Relaxed surfaces of SiAlGeZr3Se3 (P-4m2)

Miller indices refer to the conventional cell with roughly a = 3.7 Å, c = 25.4 Å. A slab's termination, or an adsorbate's site, needn't be the most stable one. Unless it was free, the lattice is the bulk crystal's, which may come from another functional.

A (001) slab (2 Al, 2 Ge, 6 Se, 2 Si and 6 Zr atoms), relaxed in r2SCAN with the first 10 atoms held:
18
Lattice="3.6779 0 0 0 3.6779 0 0 0 38.3544" pbc="T T F"
Zr 0 1.839 12.792
Se 1.839 0 13.781
Se 0 1.839 15.863
Zr 1.839 0 16.807
Al 0 0 19.09
Ge 1.839 1.839 19.093
Zr 0 1.839 21.378
Se 1.839 0 22.321
Se 0 1.839 24.397
Zr 1.839 0 25.339
Se 0 1.839 7.403
Zr 1.839 0 8.502
Si 0 0 10.636
Si 1.839 1.839 10.636
Al 0 0 27.628
Ge 1.839 1.839 27.625
Zr 0 1.839 29.905
Se 1.839 0 30.919

A (113) slab (10 Al, 10 Ge, 30 Se, 10 Si and 30 Zr atoms), relaxed in r2SCAN:
90
Lattice="5.2013 0 0 2.6006 26.6061 0 0 0 26.17" pbc="T T F"
Se 1.265 11.495 7.546
Se 3.866 20.456 7.539
Se 3.877 2.53 7.643
Zr 3.871 10.72 7.84
Zr 6.473 19.686 7.82
Zr 1.278 1.672 7.89
Ge 2.699 8.152 7.916
Ge 5.29 17.105 7.874
Al 2.653 16.98 8.118
Al 5.265 8.027 8.16
Se 3.863 13.591 8.227
Se 1.274 4.617 8.287
Se 6.468 22.551 8.295
Si 2.553 25.877 8.269
Si 5.204 25.878 8.27
Zr 6.47 14.338 8.715
Zr 3.876 5.388 8.765
Zr 3.873 23.417 8.78
Zr 1.318 9.919 9.989
Zr 3.909 18.852 9.952
Zr 3.885 0.953 10.116
Se 3.91 10.81 10.396
Se 6.499 19.742 10.373
Se 1.288 1.928 10.453
Al 2.633 7.33 10.498
Al 5.224 16.259 10.453
Ge 5.224 7.278 10.598
Ge 2.615 16.203 10.551
Si 2.601 25.105 10.625
Si 5.164 25.104 10.624
Se 3.884 21.705 10.846
Se 3.906 3.855 10.922
Se 1.309 12.768 10.863
Zr 3.92 13.677 11.121
Zr 1.316 4.761 11.176
Zr 6.484 22.646 11.159
Zr 3.911 9.101 12.546
Zr 6.504 18.009 12.499
Zr 1.286 0.144 12.566
Se 3.9 18.923 12.722
Se 3.889 1.108 12.826
Se 1.309 10.01 12.771
Ge 2.626 6.561 13.111
Al 5.229 6.56 13.111
Al 2.628 15.47 13.059
Ge 5.227 15.469 13.059
Si 2.566 24.318 13.085
Si 5.202 24.318 13.085
Se 6.489 20.922 13.344
Se 1.3 3.108 13.448
Se 3.91 12.021 13.399
Zr 1.31 12.93 13.624
Zr 3.887 21.886 13.604
Zr 3.903 4.022 13.671
Zr 1.319 8.354 15.049
Zr 3.917 17.27 14.994
Zr 6.484 25.991 15.011
Se 6.507 18.175 15.248
Se 1.283 0.325 15.324
Se 3.909 9.262 15.307
Si 2.601 23.531 15.545
Si 5.164 23.532 15.546
Ge 5.215 5.828 15.619
Ge 2.624 14.753 15.572
Al 2.623 5.772 15.717
Al 5.234 14.701 15.672
Se 3.889 20.103 15.717
Se 3.898 2.288 15.797
Se 1.309 11.22 15.774
Zr 6.485 21.078 16.054
Zr 1.309 3.179 16.218
Zr 3.919 12.111 16.181
Zr 6.477 16.643 17.405
Zr 3.873 25.219 17.39
Zr 3.869 7.692 17.455
Se 1.263 8.439 17.943
Se 3.875 17.413 17.883
Si 2.553 22.759 17.901
Si 5.204 22.758 17.9
Se 6.468 26.086 17.875
Al 2.665 14.004 18.01
Al 5.254 5.051 18.052
Ge 2.689 4.925 18.296
Zr 1.271 11.311 18.33
Ge 5.3 13.879 18.254
Zr 3.878 20.359 18.28
Zr 3.873 2.344 18.35
Se 6.478 19.501 18.527
Se 1.265 1.574 18.631
Se 3.866 10.536 18.625

A (111) slab (8 Al, 8 Ge, 24 Se, 8 Si and 24 Zr atoms), relaxed in r2SCAN:
72
Lattice="5.2013 0 0 2.6006 25.5691 0 0 0 24.9111" pbc="T T F"
Se 4.023 2.947 7.561
Ge 2.203 16.643 7.618
Se 1.399 5.18 7.728
Zr 1.426 2.184 7.978
Al 4.497 17.394 8.057
Se 3.715 11.347 8.22
Zr 3.987 5.766 8.271
Se 6.259 13.493 8.481
Zr 1.138 10.651 8.653
Si 2.717 25.475 8.727
Si 5.361 25.479 8.727
Zr 3.623 14.385 8.779
Se 4.154 19.8 8.892
Ge 5.168 8.152 9.199
Zr 6.753 19.005 9.231
Se 6.693 22.136 9.26
Al 2.572 8.134 9.474
Zr 4.062 23.174 9.632
Al 2.576 16.565 10.219
Zr 4.031 1.858 10.304
Ge 5.192 16.537 10.345
Se 1.421 2.852 10.455
Se 3.98 4.798 10.626
Zr 1.361 5.754 10.605
Zr 3.798 10.301 10.97
Se 1.191 11.223 11.144
Se 3.799 13.247 11.222
Si 2.77 25.104 11.181
Si 5.315 25.106 11.184
Zr 6.424 14.188 11.264
Zr 3.966 18.728 11.636
Se 6.59 19.678 11.779
Al 5.171 7.921 11.95
Se 4.036 21.739 11.907
Ge 2.572 7.916 12.049
Zr 6.641 22.746 12.03
Zr 1.44 1.5 12.881
Ge 2.572 16.33 12.862
Se 4.036 2.508 13.004
Al 5.171 16.326 12.961
Se 1.388 4.568 13.132
Zr 3.966 5.519 13.276
Zr 1.223 10.058 13.647
Se 3.799 11 13.689
Si 2.714 24.709 13.727
Si 5.371 24.712 13.73
Se 6.392 13.024 13.767
Zr 3.798 13.945 13.941
Zr 6.563 18.492 14.306
Se 3.98 19.449 14.285
Se 6.622 21.395 14.456
Ge 5.192 7.709 14.566
Zr 4.031 22.389 14.607
Al 2.576 7.681 14.692
Zr 4.062 1.073 15.28
Al 2.572 16.113 15.437
Se 1.492 2.111 15.651
Zr 1.552 5.241 15.68
Ge 5.168 16.094 15.712
Se 4.154 4.446 16.019
Zr 3.623 9.861 16.132
Si 2.76 24.337 16.184
Si 5.318 24.341 16.184
Zr 6.339 13.596 16.258
Se 6.259 10.753 16.431
Zr 3.987 18.48 16.64
Se 3.715 12.9 16.692
Al 4.497 6.852 16.854
Zr 6.628 22.063 16.933
Se 6.601 19.067 17.183
Ge 2.203 7.604 17.293
Se 4.023 21.3 17.35

A (112) slab (8 Al, 8 Ge, 24 Se, 8 Si and 24 Zr atoms), relaxed in r2SCAN with the first 30 atoms held:
72
Lattice="5.2013 0 0 0 25.9628 0 0 0 25.1696" pbc="T T F"
Se 3.901 4.335 10.675
Zr 1.3 5.26 10.865
Zr 1.3 18.619 10.942
Si 0 24.921 10.903
Si 2.601 24.921 10.903
Se 3.901 19.544 11.131
Se 1.3 21.583 11.548
Zr 3.901 22.553 11.746
Zr 3.901 9.738 11.78
Ge 0 16.119 11.758
Al 2.601 16.121 11.758
Se 1.3 10.662 11.969
Se 3.901 12.696 12.385
Zr 1.3 0.805 12.608
Al 0 7.236 12.596
Ge 2.601 7.239 12.596
Zr 1.3 13.619 12.574
Se 3.901 1.774 12.806
Se 1.3 3.814 13.223
Zr 3.901 4.739 13.412
Zr 3.901 18.098 13.49
Si 0 24.4 13.451
Si 2.601 24.4 13.451
Se 1.3 19.023 13.679
Se 3.901 21.062 14.096
Zr 1.3 9.217 14.328
Al 0 15.6 14.306
Ge 2.601 15.598 14.306
Zr 1.3 22.032 14.294
Se 3.901 10.141 14.517
Se 3.824 2.637 7.499
Ge 2.577 8.231 7.499
Al 5.177 8.244 7.503
Zr 1.24 1.824 7.851
Se 1.164 4.794 8.001
Se 1.272 19.949 8.306
Zr 3.727 5.636 8.39
Si 2.577 25.427 8.48
Si 5.163 25.422 8.47
Zr 3.885 19.225 8.628
Se 3.873 22.131 8.881
Ge 2.725 16.679 9.051
Zr 1.423 10.316 9.35
Se 3.987 11.227 9.275
Al 0.102 16.593 9.251
Zr 1.277 23.023 9.279
Se 1.32 13.271 9.688
Al 2.603 7.757 10.018
Ge 5.199 7.756 10.023
Zr 3.878 1.351 10.12
Zr 3.895 14.065 10.121
Se 1.28 2.36 10.365
Se 1.311 12.113 14.848
Zr 3.886 0.348 15.081
Al 2.605 6.722 15.131
Zr 3.92 13.071 15.145
Ge 0.001 6.674 15.389
Se 1.277 1.244 15.482
Zr 1.256 4.12 15.734
Zr 1.264 17.661 15.942
Si 2.589 23.935 15.903
Si 5.194 23.932 15.904
Se 3.858 3.372 16.043
Se 3.867 18.476 16.359
Zr 3.889 21.581 16.58
Zr 3.951 8.872 16.695
Al 2.697 15.115 16.807
Se 1.283 20.75 16.898
Ge 0.127 15.015 17.016
Se 1.34 9.454 17.276
Zr 1.309 12.481 17.367
Se 3.91 11.716 17.725

A (112) slab (8 Al, 8 Ge, 24 Se, 8 Si and 24 Zr atoms), relaxed in r2SCAN with the first 30 atoms held:
72
Lattice="5.2013 0 0 0 25.9628 0 0 0 25.1531" pbc="T T F"
Se 3.901 22.104 10.693
Zr 1.3 10.259 10.925
Al 0 16.642 10.903
Ge 2.601 16.64 10.903
Zr 1.3 23.074 10.891
Se 3.901 11.183 11.114
Se 1.3 13.217 11.53
Ge 0 7.76 11.741
Al 2.601 7.757 11.741
Zr 3.901 14.14 11.719
Zr 3.901 1.326 11.753
Se 1.3 2.295 11.951
Se 3.901 4.335 12.368
Zr 1.3 5.26 12.557
Zr 1.3 18.619 12.634
Si 0 24.921 12.596
Si 2.601 24.921 12.596
Se 3.901 19.544 12.824
Se 1.3 21.583 13.241
Zr 3.901 22.553 13.439
Zr 3.901 9.738 13.473
Ge 0 16.119 13.45
Al 2.601 16.121 13.451
Se 1.3 10.662 13.662
Se 3.901 12.696 14.078
Zr 1.3 0.805 14.301
Al 0 7.236 14.289
Ge 2.601 7.239 14.289
Zr 1.3 13.619 14.267
Se 3.901 1.774 14.499
Se 3.884 20.505 7.473
Si 2.582 25.914 7.723
Si 5.18 25.92 7.722
Zr 1.298 19.79 7.85
Se 1.276 22.635 8.046
Ge 0.113 17.207 8.227
Se 1.246 11.607 8.297
Al 2.688 17.149 8.412
Zr 3.88 23.543 8.425
Zr 3.858 10.858 8.61
Se 3.836 13.796 8.84
Ge 2.709 8.316 9.027
Al 0.082 8.234 9.241
Zr 1.277 1.874 9.302
Se 3.869 2.864 9.296
Zr 1.236 14.595 9.264
Se 1.25 4.909 9.672
Zr 3.841 5.683 10.106
Zr 3.915 19.192 10.065
Si 2.595 25.435 10.095
Si 5.189 25.432 10.091
Se 1.305 20.129 10.387
Se 1.299 3.744 14.826
Zr 3.908 4.702 15.122
Zr 3.849 18.192 15.091
Si 2.596 24.394 15.158
Si 5.19 24.397 15.154
Se 1.256 19.001 15.52
Zr 1.281 22.006 15.747
Zr 1.24 9.283 15.931
Al 0.077 15.655 15.952
Se 3.876 21.169 16.027
Ge 2.704 15.577 16.163
Se 3.839 10.081 16.356
Zr 3.884 0.384 16.624
Zr 3.855 13.029 16.578
Al 2.669 6.729 16.785
Se 1.245 12.283 16.895
Ge 0.101 6.646 16.997
Se 1.28 1.055 17.213
Zr 1.275 4.095 17.341
Se 3.871 3.329 17.687

A (112) slab (8 Al, 8 Ge, 24 Se, 8 Si and 24 Zr atoms), relaxed in r2SCAN with the first 26 atoms held:
72
Lattice="5.2013 0 0 0 25.9628 0 0 0 24.7746" pbc="T T F"
Se 3.901 10.141 10.469
Se 1.3 12.175 10.885
Zr 3.901 0.284 11.108
Ge 0 6.718 11.096
Al 2.601 6.715 11.096
Zr 3.901 13.098 11.074
Se 1.3 1.253 11.306
Se 3.901 3.293 11.723
Zr 1.3 4.218 11.913
Zr 1.3 17.577 11.99
Si 0 23.879 11.951
Si 2.601 23.879 11.951
Se 3.901 18.502 12.179
Se 1.3 20.541 12.596
Zr 3.901 8.696 12.828
Ge 0 15.077 12.806
Al 2.601 15.079 12.806
Zr 3.901 21.511 12.794
Se 1.3 9.62 13.017
Se 3.901 11.654 13.433
Al 0 6.194 13.644
Ge 2.601 6.197 13.644
Zr 1.3 12.577 13.622
Zr 1.3 25.726 13.656
Se 3.901 0.732 13.854
Se 1.3 2.772 14.271
Se 1.331 22.052 7.343
Se 1.183 10.544 7.616
Ge 4.804 15.889 7.662
Zr 3.81 9.795 7.955
Zr 3.93 22.648 7.956
Al 1.869 16.645 8.136
Se 3.701 12.674 8.196
Ge 2.684 7.264 8.377
Se 3.883 1.684 8.511
Al 0.058 7.173 8.597
Zr 1.057 13.511 8.578
Zr 1.291 0.856 8.803
Se 1.258 3.838 9.029
Se 1.449 18.895 9.424
Si 2.611 24.448 9.442
Zr 3.849 4.644 9.455
Si 0.016 24.446 9.452
Zr 4.074 18.011 9.562
Se 3.966 21 9.954
Zr 1.297 9.237 10.236
Al 0.018 15.552 10.24
Zr 1.336 22.054 10.237
Ge 2.625 15.549 10.302
Zr 3.912 3.663 14.507
Si 2.612 23.391 14.452
Si 5.19 23.391 14.453
Zr 3.925 17.068 14.555
Se 1.329 18.037 14.819
Se 3.918 20.044 15.222
Zr 1.235 8.241 15.285
Al 5.171 14.497 15.313
Zr 1.309 21.049 15.26
Ge 2.577 14.418 15.51
Se 3.837 9.034 15.715
Zr 3.828 11.91 15.945
Al 2.687 5.717 16.148
Zr 3.889 25.291 16.135
Ge 0.112 5.656 16.347
Se 1.228 11.167 16.261
Se 1.28 0.224 16.52
Zr 1.292 3.087 16.784
Zr 1.404 16.47 16.846
Si 2.599 22.927 16.835
Si 5.199 22.929 16.832
Se 3.881 2.362 17.121
Se 4.014 16.967 17.447

A (103) slab (8 Al, 8 Ge, 24 Se, 8 Si and 24 Zr atoms), relaxed in r2SCAN with the first 30 atoms held:
72
Lattice="3.6779 0 0 0 27.7264 0 0 0 27.6839" pbc="T T F"
Al 0 6.288 11.3
Al 0 15.584 11.323
Si 0 24.799 11.311
Zr 0 3.462 12.078
Zr 0 12.753 12.1
Zr 0 22.094 12.142
Zr 1.839 8.387 12.21
Zr 1.839 17.678 12.231
Zr 1.839 26.773 12.167
Ge 1.839 5.559 12.988
Ge 1.839 14.85 13.009
Si 1.839 24.067 12.998
Se 1.839 1.864 13.39
Se 1.839 11.156 13.411
Se 1.839 20.454 13.436
Se 0 26.949 14.248
Se 0 8.52 14.273
Se 0 17.813 14.294
Al 0 4.825 14.674
Al 0 14.12 14.697
Si 0 23.336 14.685
Zr 0 1.998 15.452
Zr 0 11.289 15.474
Zr 0 20.63 15.517
Zr 1.839 25.309 15.541
Zr 1.839 6.924 15.584
Zr 1.839 16.215 15.606
Ge 1.839 4.095 16.362
Ge 1.839 13.386 16.383
Si 1.839 22.604 16.373
Se 0 2.204 7.435
Se 0 11.631 7.402
Se 0 20.966 7.446
Al 0 7.697 7.948
Al 0 17.032 7.985
Si 0 26.115 8
Zr 1.839 10.048 8.709
Zr 1.839 19.384 8.73
Zr 1.839 0.615 8.755
Zr 0 4.765 8.8
Zr 0 14.105 8.816
Zr 0 23.515 8.868
Ge 1.839 6.873 9.501
Ge 1.839 16.195 9.533
Si 1.839 25.566 9.553
Se 1.839 3.266 10.056
Se 1.839 12.593 10.072
Se 1.839 21.921 10.091
Se 0 0.684 10.848
Se 0 9.976 10.815
Se 0 19.285 10.84
Se 1.839 18.99 16.84
Se 1.839 0.422 16.851
Se 1.839 9.713 16.871
Se 0 7.077 17.626
Se 0 16.374 17.642
Se 0 25.513 17.598
Al 0 3.382 18.12
Al 0 12.678 18.141
Si 0 21.852 18.129
Zr 1.839 23.918 18.809
Zr 1.839 5.535 18.882
Zr 1.839 14.835 18.898
Zr 0 19.057 18.937
Zr 0 0.413 18.972
Zr 0 9.706 18.994
Si 1.839 21.311 19.681
Ge 1.839 2.719 19.783
Ge 1.839 12.021 19.805
Se 1.839 17.48 20.246
Se 1.839 26.537 20.228
Se 1.839 8.113 20.27

A (205) slab (12 Al, 12 Ge, 36 Se, 12 Si and 36 Zr atoms), relaxed in r2SCAN with the first 48 atoms held:
108
Lattice="3.6779 0 0 0 54.0946 0 0 0 27.2557" pbc="T T F"
Zr 0 13.198 11.429
Si 1.839 24.547 11.621
Se 0 46.057 11.575
Si 0 51.594 11.621
Se 1.839 30.084 11.667
Zr 1.839 8.848 11.812
Zr 0 3.924 11.988
Se 0 36.782 12.133
Ge 1.839 15.348 12.206
Al 0 42.397 12.207
Se 1.839 20.968 12.282
Zr 1.839 53.617 12.352
Zr 0 48.946 12.619
Se 0 27.5 12.688
Ge 1.839 6.073 12.764
Se 1.839 11.686 12.838
Al 0 33.118 12.764
Zr 1.839 44.544 12.983
Zr 0 39.62 13.159
Se 0 18.385 13.304
Se 1.839 2.411 13.396
Si 0 23.922 13.35
Si 1.839 50.969 13.35
Zr 1.839 35.27 13.541
Zr 0 30.346 13.717
Se 0 9.109 13.862
Al 0 14.725 13.936
Ge 1.839 41.77 13.936
Se 1.839 47.39 14.012
Zr 1.839 25.945 14.081
Zr 0 21.273 14.348
Se 0 53.922 14.418
Al 0 5.446 14.493
Ge 1.839 32.496 14.494
Se 1.839 38.109 14.567
Zr 1.839 16.872 14.712
Zr 0 11.948 14.888
Se 0 44.807 15.033
Si 1.839 23.296 15.079
Se 1.839 28.833 15.125
Si 0 50.344 15.079
Zr 1.839 7.598 15.271
Zr 0 2.674 15.446
Se 0 35.532 15.591
Ge 1.839 14.097 15.665
Se 1.839 19.718 15.741
Al 0 41.147 15.666
Zr 1.839 52.367 15.811
Se 0 2.302 7.416
Se 0 47.493 8.035
Si 0 52.656 8.23
Se 0 38.203 8.574
Zr 0 4.897 8.686
Zr 1.839 0.821 8.842
Al 0 43.641 8.82
Ge 1.839 6.931 9.188
Se 0 28.787 9.169
Zr 0 50.126 9.274
Al 0 34.35 9.35
Zr 1.839 46.009 9.432
Se 0 19.837 9.749
Zr 0 40.754 9.803
Si 1.839 52.219 9.816
Se 1.839 3.483 9.998
Si 0 25.028 10.009
Zr 1.839 36.711 9.994
Zr 0 31.477 10.336
Se 0 10.377 10.404
Ge 1.839 42.887 10.39
Al 0 15.977 10.518
Zr 1.839 27.291 10.592
Se 1.839 48.627 10.596
Se 0 1.035 10.934
Al 0 6.684 10.947
Ge 1.839 33.623 10.944
Zr 0 22.474 10.993
Zr 1.839 18.353 11.157
Se 1.839 39.336 11.163
Se 0 26.267 16.114
Zr 0 47.571 16.118
Ge 1.839 4.826 16.307
Al 0 31.88 16.285
Se 1.839 10.501 16.389
Zr 1.839 43.34 16.352
Se 0 17.172 16.716
Zr 0 38.247 16.718
Si 1.839 49.828 16.702
Se 1.839 1.262 16.918
Si 0 22.65 16.887
Zr 1.839 34.071 16.921
Se 0 8.003 17.237
Zr 0 28.967 17.273
Zr 1.839 24.763 17.428
Ge 1.839 40.596 17.386
Al 0 13.535 17.458
Se 1.839 46.085 17.529
Zr 0 19.92 17.843
Ge 1.839 31.296 17.973
Al 0 4.487 18.086
Zr 1.839 15.736 18.073
Se 1.839 36.758 18.115
Zr 0 10.68 18.48
Si 1.839 22.204 18.468
Zr 1.839 6.723 18.605
Se 1.839 27.459 18.651
Ge 1.839 12.974 19.155
Se 1.839 18.422 19.253
Se 1.839 9.152 19.916

A (102) slab (6 Al, 6 Ge, 18 Se, 6 Si and 18 Zr atoms), relaxed in r2SCAN with the first 22 atoms held:
54
Lattice="3.6779 0 0 0 26.4787 0 0 0 26.7817" pbc="T T F"
Si 1.839 23.924 11.321
Zr 1.839 17.49 11.375
Al 0 6.074 11.902
Zr 0 12.588 11.872
Se 0 0.463 12.194
Se 1.839 20.397 12.215
Zr 1.839 8.272 12.538
Ge 1.839 14.783 12.506
Zr 0 3.37 13.034
Si 0 23.414 13.088
Se 1.839 11.171 13.376
Se 0 17.886 13.404
Ge 1.839 5.565 13.669
Zr 1.839 25.48 13.685
Al 0 14.275 14.274
Zr 0 20.836 14.257
Se 1.839 1.952 14.539
Se 0 8.667 14.566
Zr 1.839 16.468 14.908
Si 1.839 22.903 14.854
Al 0 5.052 15.435
Zr 0 11.566 15.405
Se 0 10.799 7.357
Al 0 7.015 8.423
Zr 0 13.42 8.515
Se 0 1.507 8.608
Zr 1.839 9.42 8.857
Ge 1.839 15.477 8.909
Zr 0 4.212 9.625
Si 0 24.28 9.684
Se 1.839 12.07 9.902
Se 0 18.916 9.88
Ge 1.839 6.389 10.047
Zr 1.839 0.096 10.125
Al 0 15.283 10.676
Zr 0 21.787 10.848
Se 0 9.641 10.96
Se 1.839 2.902 11.069
Se 0 25.95 15.686
Se 1.839 19.42 15.782
Zr 1.839 7.28 15.969
Ge 1.839 13.772 16.131
Zr 0 2.238 16.664
Si 0 22.409 16.693
Se 0 17.017 16.835
Se 1.839 10.225 16.949
Zr 1.839 24.547 17.094
Ge 1.839 4.627 17.193
Zr 0 19.803 17.832
Al 0 13.583 17.927
Se 1.839 0.829 18.145
Zr 1.839 15.84 18.293
Si 1.839 22.069 18.31
Se 1.839 18.391 19.391

A (104) slab (8 Al, 8 Ge, 24 Se, 8 Si and 24 Zr atoms), relaxed in r2SCAN with the first 30 atoms held:
72
Lattice="3.6779 0 0 0 29.3844 0 0 0 28.2984" pbc="T T F"
Al 0 5.473 11.75
Se 0 9.191 11.776
Zr 1.839 27.564 11.78
Zr 0 2.576 12.199
Se 1.839 21.142 12.315
Si 1.839 24.781 12.295
Al 0 14.705 12.84
Zr 1.839 7.454 12.895
Se 0 18.419 12.864
Se 1.839 0.838 13.318
Ge 1.839 4.555 13.343
Zr 0 11.803 13.287
Si 0 23.86 13.887
Se 0 27.5 13.867
Zr 1.839 16.681 13.983
Se 1.839 10.066 14.406
Ge 1.839 13.782 14.431
Zr 0 21.078 14.402
Al 0 3.632 14.934
Se 0 7.349 14.959
Zr 1.839 25.722 14.964
Zr 0 0.735 15.382
Se 1.839 19.3 15.498
Si 1.839 22.94 15.479
Al 0 12.863 16.024
Se 0 16.577 16.048
Zr 1.839 5.612 16.079
Ge 1.839 2.713 16.527
Zr 0 9.962 16.47
Se 1.839 28.381 16.502
Se 0 1.955 7.425
Si 0 27.522 7.622
Zr 0 24.931 8.271
Se 0 11.187 8.51
Zr 1.839 0.246 8.588
Al 0 7.262 8.589
Se 1.839 23.089 8.964
Zr 0 4.282 9.09
Si 1.839 26.809 9.096
Se 0 20.183 9.619
Zr 1.839 9.482 9.654
Al 0 16.406 9.662
Ge 1.839 6.293 10.054
Se 1.839 2.657 10.176
Zr 0 13.473 10.189
Se 0 0.003 10.672
Zr 1.839 18.613 10.746
Si 0 25.705 10.804
Ge 1.839 15.481 11.139
Zr 0 22.877 11.158
Se 1.839 11.848 11.268
Se 0 25.714 17.017
Si 0 22.037 17.131
Zr 1.839 14.892 17.286
Ge 1.839 11.853 17.602
Zr 0 19.197 17.608
Se 1.839 8.178 17.665
Zr 1.839 24.015 18.044
Se 0 5.484 18.114
Al 0 1.781 18.178
Si 1.839 21.352 18.617
Zr 0 28.139 18.646
Se 1.839 17.614 18.757
Zr 1.839 3.82 19.199
Al 0 10.794 19.228
Se 0 14.573 19.44
Ge 1.839 0.922 19.738
Se 1.839 26.417 19.742
Zr 0 7.834 19.773
Zr 1.839 12.759 20.157
Se 1.839 6.117 20.893
Ge 1.839 10.028 20.857
